Relaxed structures from a DFT study of interstitial Zn at the As core of the 30° Shockley partial in GaAs (F-43m)

They can include metastable forms and reference structures, such as a clean host or a free molecule. Learned potentials proposed many of the starting structures, and made any amorphous part.

The host after the guest has left (288 As and 288 Ga atoms), relaxed in r2SCAN:
576
Lattice="21.4436 -19.6645 0.9696 20.3312 19.6645 -0.8532 0 0 16.0337" pbc="T T T"
As 12.496 9.412 -0.361
Ga 28.728 10.265 -0.284
As 17.187 6.132 -0.187
As 24.152 6.135 -0.153
Ga 19.506 6.943 -0.153
Ga 26.459 6.957 -0.204
As 19.488 9.4 -0.165
As 26.431 9.412 -0.208
Ga 14.828 10.218 -0.235
Ga 21.805 10.217 -0.159
As 14.856 12.68 -0.204
Ga 24.132 13.499 -0.15
Ga 17.24 3.674 -0.121
Ga 24.217 3.681 -0.098
As 21.818 12.675 -0.122
Ga 17.186 13.49 -0.132
As 24.178 15.955 -0.071
As 17.253 15.947 -0.042
Ga 19.583 16.779 -0.016
As 12.761 -0.423 0.121
Ga 15.059 0.407 0.054
Ga 26.862 -2.854 0.237
Ga 12.919 -2.866 0.275
As 29.297 -6.932 0.401
As 31.644 -3.582 0.396
Ga 10.678 -6.106 0.475
Ga 31.625 -6.065 0.496
As 10.624 -3.654 0.48
As 8.386 -6.961 0.6
Ga 6.166 -2.885 0.718
Ga 33.999 -2.806 0.864
As 6.349 -0.425 0.864
Ga 4.059 0.423 0.959
As 41.205 -0.422 1.117
Ga 38.922 0.418 1.177
As 4.247 2.882 1.207
As 34.163 -0.364 1.293
Ga 6.603 3.689 1.275
As 6.647 6.151 1.371
Ga 34.49 3.753 1.511
As 34.529 6.194 1.541
Ga 8.992 6.934 1.552
Ga 11.33 10.257 1.616
As 11.385 2.8 1.677
As 32.191 3 1.68
As 13.677 6.12 1.721
Ga 29.909 7.015 1.674
As 29.889 9.454 1.693
Ga 13.708 3.653 1.796
As 27.622 6.147 1.791
Ga 16.003 6.939 1.802
As 15.997 9.401 1.783
As 22.962 9.399 1.842
Ga 18.321 10.214 1.836
Ga 25.272 10.219 1.806
As 25.27 12.67 1.843
As 18.425 2.859 1.904
As 25.381 2.863 1.91
Ga 20.737 3.673 1.916
Ga 27.679 3.689 1.851
As 20.676 6.128 1.859
Ga 22.988 6.944 1.851
As 18.342 12.674 1.874
Ga 20.663 13.494 1.891
As 23.22 -0.415 2.044
As 30.044 -0.404 1.954
Ga 18.556 0.407 2.039
Ga 25.52 0.409 2.008
As 20.722 15.952 1.978
Ga 23.044 16.788 1.955
As 16.258 -0.412 2.065
Ga 11.531 0.358 2.106
As 18.731 -16.784 2.217
Ga 21.046 -15.954 2.182
As 21.044 -3.681 2.185
Ga 16.383 -2.864 2.198
Ga 23.356 -2.868 2.19
As 21.113 -13.499 2.26
Ga 16.501 -12.663 2.317
Ga 23.435 -12.681 2.269
As 16.506 -10.213 2.336
As 23.456 -10.223 2.294
Ga 18.815 -9.401 2.294
Ga 25.782 -9.413 2.337
As 25.772 -6.954 2.308
As 18.792 -6.948 2.272
Ga 14.147 -6.135 2.338
Ga 21.104 -6.135 2.257
As 14.087 -3.687 2.278
As 28.054 -3.675 2.284
Ga 30.374 -2.817 2.322
Ga 11.868 -9.399 2.444
Ga 28.097 -6.133 2.379
Ga 32.168 0.66 2.384
As 30.453 -10.252 2.483
As 11.842 -6.952 2.453
As 32.794 -6.929 2.536
Ga 7.243 -6.166 2.633
Ga 9.537 -2.846 2.567
As 7.259 -3.729 2.708
Ga 35.134 -6.148 2.758
As 35.19 -3.688 2.848
Ga 37.545 -2.888 2.939
Ga 7.483 0.409 2.913
As 2.873 -0.41 2.952
Ga 0.579 0.422 3.023
As 37.784 -0.435 3.161
As 9.632 -0.546 3.275
Ga 35.502 0.37 3.262
As 7.754 2.852 3.293
As 35.618 2.858 3.467
Ga 10.137 3.586 3.603
As 10.156 6.077 3.593
Ga 33.378 7.009 3.557
As 12.492 9.407 3.648
Ga 31.085 3.858 3.693
As 31.05 6.272 3.681
Ga 12.484 6.928 3.697
Ga 28.734 10.234 3.724
As 14.925 2.84 3.836
As 28.842 2.869 3.843
As 17.185 6.127 3.822
Ga 26.461 6.955 3.801
As 19.486 9.397 3.842
As 26.43 9.405 3.799
Ga 14.822 10.22 3.774
Ga 21.803 10.214 3.85
As 14.847 12.685 3.806
As 21.913 2.857 3.93
Ga 17.239 3.671 3.887
Ga 24.215 3.675 3.908
As 24.155 6.13 3.853
Ga 19.505 6.94 3.855
As 21.813 12.672 3.887
Ga 17.178 13.491 3.88
Ga 24.126 13.496 3.861
As 24.169 15.952 3.943
As 19.753 -0.413 4.045
Ga 22.051 0.404 4.033
Ga 28.915 0.387 3.978
As 17.238 15.95 3.977
Ga 19.568 16.781 3.993
As 12.829 -0.432 4.141
As 26.631 -0.416 4.054
Ga 15.114 0.389 4.079
As 22.192 -16.78 4.178
Ga 17.579 -15.959 4.236
Ga 24.527 -15.956 4.186
As 17.568 -3.684 4.201
As 24.535 -3.688 4.217
Ga 19.87 -2.866 4.175
As 17.644 -13.501 4.305
As 24.593 -13.497 4.273
Ga 19.955 -12.681 4.27
Ga 26.928 -12.686 4.337
As 19.971 -10.224 4.295
Ga 15.347 -9.402 4.348
Ga 22.289 -9.408 4.294
As 15.323 -6.955 4.328
As 22.271 -6.952 4.27
Ga 17.627 -6.135 4.273
Ga 24.592 -6.143 4.296
Ga 12.941 -2.878 4.301
Ga 26.852 -2.862 4.253
As 13.042 -10.219 4.422
As 26.955 -10.221 4.356
As 29.3 -6.929 4.41
As 31.659 -3.579 4.401
Ga 29.29 -9.405 4.461
Ga 10.711 -6.194 4.509
Ga 31.63 -6.064 4.502
As 10.675 -3.768 4.526
As 8.396 -6.992 4.612
Ga 6.148 -2.87 4.739
Ga 34.037 -2.843 4.857
As 6.269 -0.406 4.894
Ga 32.25 0.656 4.868
Ga 4 0.427 4.996
As 41.17 -0.417 5.127
Ga 38.877 0.418 5.208
As 4.23 2.884 5.225
As 34.371 -0.429 5.287
Ga 6.588 3.69 5.288
As 6.641 6.15 5.385
Ga 34.51 3.758 5.484
As 34.536 6.197 5.54
As 32.226 2.981 5.643
Ga 8.987 6.93 5.561
Ga 11.327 10.256 5.625
As 11.372 2.769 5.686
As 13.671 6.104 5.727
Ga 29.903 7.012 5.715
As 29.891 9.445 5.718
Ga 13.706 3.632 5.8
Ga 27.67 3.689 5.83
As 27.616 6.144 5.8
Ga 15.998 6.93 5.809
As 15.992 9.393 5.788
As 22.958 9.394 5.85
Ga 18.317 10.207 5.843
Ga 25.269 10.207 5.815
As 18.436 2.859 5.909
As 25.374 2.86 5.918
Ga 20.744 3.674 5.924
As 20.678 6.128 5.865
Ga 22.99 6.94 5.857
As 18.338 12.665 5.88
As 25.261 12.656 5.851
Ga 20.657 13.487 5.898
As 30.239 -0.347 5.951
Ga 18.611 0.408 6.043
Ga 25.483 0.406 6.042
As 20.709 15.945 5.983
Ga 23.024 16.783 5.962
As 16.334 -0.422 6.065
As 23.195 -0.419 6.064
As 18.719 -16.783 6.228
Ga 21.037 -15.953 6.192
As 21.041 -3.683 6.195
Ga 16.417 -2.874 6.206
Ga 23.352 -2.871 6.2
Ga 11.611 0.338 6.155
As 21.107 -13.497 6.269
Ga 16.506 -12.662 6.321
Ga 23.431 -12.678 6.277
As 16.507 -10.214 6.344
As 23.455 -10.219 6.303
Ga 18.815 -9.401 6.302
Ga 25.783 -9.407 6.349
As 18.791 -6.949 6.28
As 25.779 -6.945 6.318
Ga 14.171 -6.162 6.346
Ga 21.102 -6.137 6.266
As 14.13 -3.715 6.278
As 28.076 -3.654 6.29
Ga 30.402 -2.781 6.321
Ga 28.107 -6.118 6.386
As 30.45 -10.255 6.493
Ga 11.889 -9.464 6.455
As 11.889 -7.039 6.459
As 32.789 -6.93 6.547
Ga 7.234 -6.195 6.633
Ga 9.549 -3.018 6.595
As 7.233 -3.758 6.715
Ga 35.128 -6.147 6.776
As 35.174 -3.686 6.882
Ga 37.522 -2.875 6.957
As 2.818 -0.415 6.964
Ga 0.548 0.427 7.026
Ga 7.34 0.412 6.964
As 9.524 -0.627 7.219
As 37.702 -0.413 7.204
Ga 35.405 0.451 7.344
As 7.755 2.84 7.302
As 35.596 2.909 7.488
Ga 10.153 3.581 7.62
As 10.154 6.071 7.6
Ga 33.381 6.977 7.573
Ga 31.085 3.732 7.682
As 31.071 6.182 7.683
Ga 12.484 6.926 7.702
As 12.491 9.404 7.654
Ga 28.726 10.237 7.733
As 14.942 2.847 7.839
As 28.811 2.889 7.843
As 17.19 6.132 7.828
Ga 26.457 6.946 7.813
As 26.428 9.397 7.808
Ga 14.823 10.212 7.781
As 14.85 12.676 7.812
Ga 28.996 0.444 7.916
As 21.915 2.856 7.941
Ga 17.252 3.677 7.891
Ga 24.217 3.677 7.918
As 24.151 6.13 7.864
Ga 19.509 6.942 7.862
As 19.485 9.398 7.851
Ga 21.802 10.212 7.858
As 21.806 12.668 7.896
Ga 17.18 13.486 7.884
Ga 24.119 13.487 7.868
As 24.146 15.941 7.948
As 26.695 -0.405 8.034
As 17.241 15.944 7.974
Ga 19.567 16.778 8
As 12.948 -0.458 8.1
As 19.754 -0.414 8.073
Ga 15.196 0.403 8.052
Ga 22.044 0.403 8.058
As 22.184 -16.777 8.188
Ga 17.576 -15.952 8.25
Ga 24.518 -15.948 8.199
As 17.577 -3.689 8.219
As 24.54 -3.68 8.225
Ga 19.876 -2.867 8.19
As 17.639 -13.495 8.317
As 24.588 -13.492 8.284
Ga 19.952 -12.677 8.28
As 19.97 -10.22 8.306
Ga 22.288 -9.405 8.304
As 15.329 -6.967 8.347
As 22.273 -6.948 8.28
Ga 17.631 -6.141 8.288
Ga 24.594 -6.137 8.305
Ga 12.986 -2.913 8.289
Ga 26.86 -2.854 8.254
Ga 26.926 -12.691 8.353
As 13.046 -10.25 8.449
As 26.954 -10.225 8.368
Ga 15.347 -9.415 8.362
As 29.296 -6.931 8.42
As 31.643 -3.581 8.413
Ga 29.287 -9.407 8.47
Ga 10.738 -6.298 8.484
Ga 31.624 -6.064 8.513
As 10.755 -3.894 8.488
As 8.394 -6.995 8.615
Ga 6.117 -2.885 8.743
Ga 33.999 -2.804 8.881
As 6.158 -0.42 8.924
Ga 3.915 0.439 9.005
As 41.181 -0.422 9.132
Ga 38.904 0.419 9.193
As 4.223 2.886 9.233
As 34.166 -0.363 9.309
Ga 6.599 3.665 9.309
As 6.643 6.132 9.398
Ga 34.49 3.752 9.534
As 34.528 6.193 9.571
Ga 8.988 6.924 9.571
Ga 11.327 10.254 9.632
As 11.426 2.797 9.691
As 32.19 2.999 9.699
As 13.686 6.127 9.733
Ga 29.908 7.003 9.692
As 29.894 9.44 9.712
As 9.576 -0.632 9.791
Ga 13.739 3.665 9.805
As 27.62 6.14 9.809
Ga 16.011 6.944 9.817
As 15.997 9.403 9.799
Ga 25.272 10.214 9.821
As 18.435 2.861 9.919
As 25.38 2.861 9.928
Ga 20.743 3.676 9.932
Ga 27.678 3.685 9.87
As 20.679 6.129 9.875
Ga 22.99 6.943 9.868
As 22.962 9.397 9.858
Ga 18.321 10.214 9.853
As 18.336 12.672 9.891
As 25.269 12.664 9.854
Ga 20.655 13.49 9.908
As 30.044 -0.403 9.973
Ga 25.518 0.407 10.03
As 20.702 15.946 9.995
Ga 23.017 16.781 9.971
As 16.317 -0.418 10.089
As 23.218 -0.415 10.071
Ga 11.774 0.372 10.06
Ga 18.597 0.41 10.065
As 18.721 -16.783 10.235
Ga 21.034 -15.95 10.201
As 21.044 -3.681 10.21
Ga 16.418 -2.87 10.218
Ga 23.356 -2.867 10.21
As 21.106 -13.495 10.278
Ga 16.5 -12.664 10.338
Ga 23.428 -12.677 10.289
As 23.452 -10.22 10.313
Ga 18.814 -9.401 10.315
As 25.77 -6.952 10.327
As 18.792 -6.949 10.297
Ga 21.104 -6.135 10.278
As 14.133 -3.711 10.297
As 28.052 -3.674 10.302
Ga 30.373 -2.817 10.339
As 16.505 -10.215 10.362
Ga 25.779 -9.412 10.359
Ga 14.168 -6.16 10.356
Ga 28.095 -6.131 10.397
Ga 9.582 -3.012 10.44
Ga 32.17 0.659 10.403
As 30.45 -10.259 10.499
Ga 11.89 -9.461 10.474
As 11.886 -7.034 10.485
As 32.792 -6.932 10.552
Ga 7.243 -6.178 10.639
As 7.257 -3.738 10.702
Ga 35.132 -6.149 10.775
As 35.188 -3.689 10.866
Ga 7.507 0.365 10.872
Ga 37.542 -2.889 10.959
As 2.789 -0.419 10.988
Ga 0.518 0.428 11.056
As 37.782 -0.435 11.185
Ga 35.5 0.369 11.285
As 7.813 2.805 11.302
As 35.616 2.856 11.49
Ga 10.188 3.579 11.632
As 10.166 6.071 11.604
Ga 33.378 7.01 11.594
Ga 31.085 3.858 11.713
As 31.05 6.272 11.704
Ga 12.491 6.933 11.71
As 12.494 9.41 11.663
Ga 28.736 10.238 11.736
As 17.191 6.133 11.837
Ga 26.462 6.957 11.819
As 26.432 9.407 11.815
Ga 14.825 10.222 11.791
As 14.847 12.687 11.823
As 14.937 2.857 11.851
As 21.912 2.859 11.95
As 28.842 2.869 11.863
Ga 17.25 3.678 11.902
Ga 24.214 3.676 11.927
As 24.156 6.131 11.871
Ga 19.509 6.944 11.871
As 19.489 9.4 11.859
Ga 21.805 10.216 11.866
As 21.814 12.672 11.901
Ga 17.178 13.491 11.899
Ga 24.127 13.495 11.872
As 24.17 15.95 11.945
Ga 28.915 0.387 11.997
As 17.237 15.949 11.997
Ga 19.567 16.78 12.017
As 12.849 -0.429 12.126
As 19.748 -0.41 12.088
As 26.63 -0.416 12.075
Ga 15.123 0.406 12.057
Ga 22.046 0.406 12.064
As 22.18 -16.777 12.197
Ga 24.517 -15.95 12.21
As 17.569 -3.68 12.236
As 24.533 -3.686 12.238
Ga 19.871 -2.863 12.202
Ga 17.575 -15.959 12.257
As 17.642 -13.501 12.327
As 24.588 -13.493 12.293
Ga 19.953 -12.68 12.291
As 19.97 -10.223 12.316
Ga 22.287 -9.408 12.314
As 22.271 -6.952 12.292
Ga 17.626 -6.132 12.3
Ga 24.591 -6.141 12.316
Ga 12.952 -2.883 12.28
Ga 26.851 -2.862 12.272
Ga 26.929 -12.695 12.361
As 26.955 -10.227 12.374
Ga 15.346 -9.399 12.376
As 15.322 -6.951 12.364
As 29.299 -6.931 12.426
As 31.658 -3.581 12.418
As 13.043 -10.218 12.476
Ga 29.289 -9.408 12.477
Ga 10.714 -6.19 12.474
Ga 31.629 -6.066 12.519
As 10.689 -3.759 12.47
As 8.4 -6.986 12.618
Ga 6.146 -2.864 12.739
Ga 34.036 -2.844 12.876
As 6.275 -0.406 12.88
Ga 32.25 0.655 12.887
Ga 3.999 0.423 12.97
As 41.16 -0.419 13.17
Ga 38.869 0.417 13.24
As 4.242 2.876 13.229
As 34.37 -0.431 13.309
Ga 6.619 3.645 13.301
As 6.653 6.121 13.395
Ga 34.509 3.759 13.509
As 34.537 6.197 13.57
Ga 8.993 6.925 13.572
Ga 11.328 10.255 13.641
As 9.436 -0.565 13.724
As 11.415 2.801 13.71
As 32.226 2.981 13.663
As 13.685 6.129 13.742
Ga 29.904 7.025 13.733
As 29.889 9.462 13.737
Ga 13.725 3.666 13.817
Ga 27.671 3.695 13.849
As 27.618 6.152 13.818
Ga 16.009 6.945 13.825
As 16 9.404 13.805
Ga 25.272 10.217 13.83
As 18.428 2.862 13.93
As 25.375 2.864 13.937
Ga 20.74 3.674 13.943
As 20.678 6.129 13.884
Ga 22.99 6.944 13.874
As 22.962 9.398 13.866
Ga 18.324 10.214 13.86
As 18.346 12.672 13.897
As 25.269 12.668 13.862
Ga 20.666 13.493 13.915
As 30.24 -0.347 13.968
As 20.726 15.95 13.999
Ga 23.047 16.786 13.974
As 16.259 -0.407 14.101
As 23.194 -0.417 14.088
Ga 11.608 0.357 14.099
Ga 18.559 0.409 14.072
Ga 25.483 0.409 14.063
As 18.717 -16.784 14.248
Ga 21.035 -15.954 14.213
As 21.04 -3.682 14.219
Ga 16.389 -2.86 14.228
Ga 23.35 -2.869 14.221
As 21.108 -13.498 14.288
Ga 16.506 -12.659 14.343
Ga 23.431 -12.678 14.298
As 23.457 -10.219 14.321
Ga 18.815 -9.399 14.324
As 18.79 -6.947 14.305
As 25.78 -6.945 14.333
Ga 21.101 -6.135 14.287
As 14.094 -3.682 14.306
As 28.077 -3.655 14.306
Ga 30.402 -2.781 14.338
As 16.506 -10.21 14.369
Ga 25.784 -9.406 14.364
Ga 14.148 -6.131 14.367
Ga 28.108 -6.119 14.403
As 30.452 -10.259 14.505
Ga 11.87 -9.397 14.487
As 11.845 -6.951 14.496
Ga 9.531 -2.85 14.471
As 32.79 -6.931 14.563
Ga 7.241 -6.171 14.64
As 7.258 -3.736 14.705
Ga 35.129 -6.147 14.795
As 35.175 -3.687 14.901
Ga 7.578 0.385 14.926
Ga 37.524 -2.877 14.978
As 2.873 -0.414 14.979
Ga 0.586 0.424 15.051
As 37.7 -0.416 15.233
As 7.793 2.834 15.328
Ga 35.405 0.447 15.365
As 35.6 2.905 15.506
Ga 10.165 3.604 15.633
As 10.163 6.088 15.614
Ga 33.374 7.002 15.59
Ga 31.086 3.739 15.699
As 31.07 6.19 15.699
Ga 12.491 6.935 15.721
Ga 28.999 0.447 15.931
As 14.923 2.857 15.862
As 28.813 2.892 15.859
As 26.699 -0.404 16.049
As 21.912 2.859 15.959
As 19.731 -0.412 16.088
Ga 22.028 0.405 16.074
As 22.198 -16.779 16.201
Ga 24.533 -15.957 16.208
As 17.557 -3.68 16.237
As 24.543 -3.68 16.241
Ga 19.861 -2.865 16.207
Ga 17.579 -15.954 16.27
As 17.643 -13.497 16.335
As 24.596 -13.498 16.298
Ga 19.955 -12.678 16.299
As 19.974 -10.222 16.322
Ga 22.291 -9.406 16.321
As 22.276 -6.95 16.297
Ga 17.618 -6.133 16.304
Ga 24.596 -6.137 16.321
Ga 26.934 -12.695 16.356
As 26.957 -10.228 16.377
Ga 15.34 -9.399 16.379
As 15.312 -6.949 16.364
As 13.033 -10.216 16.467
Ga 29.29 -9.409 16.484
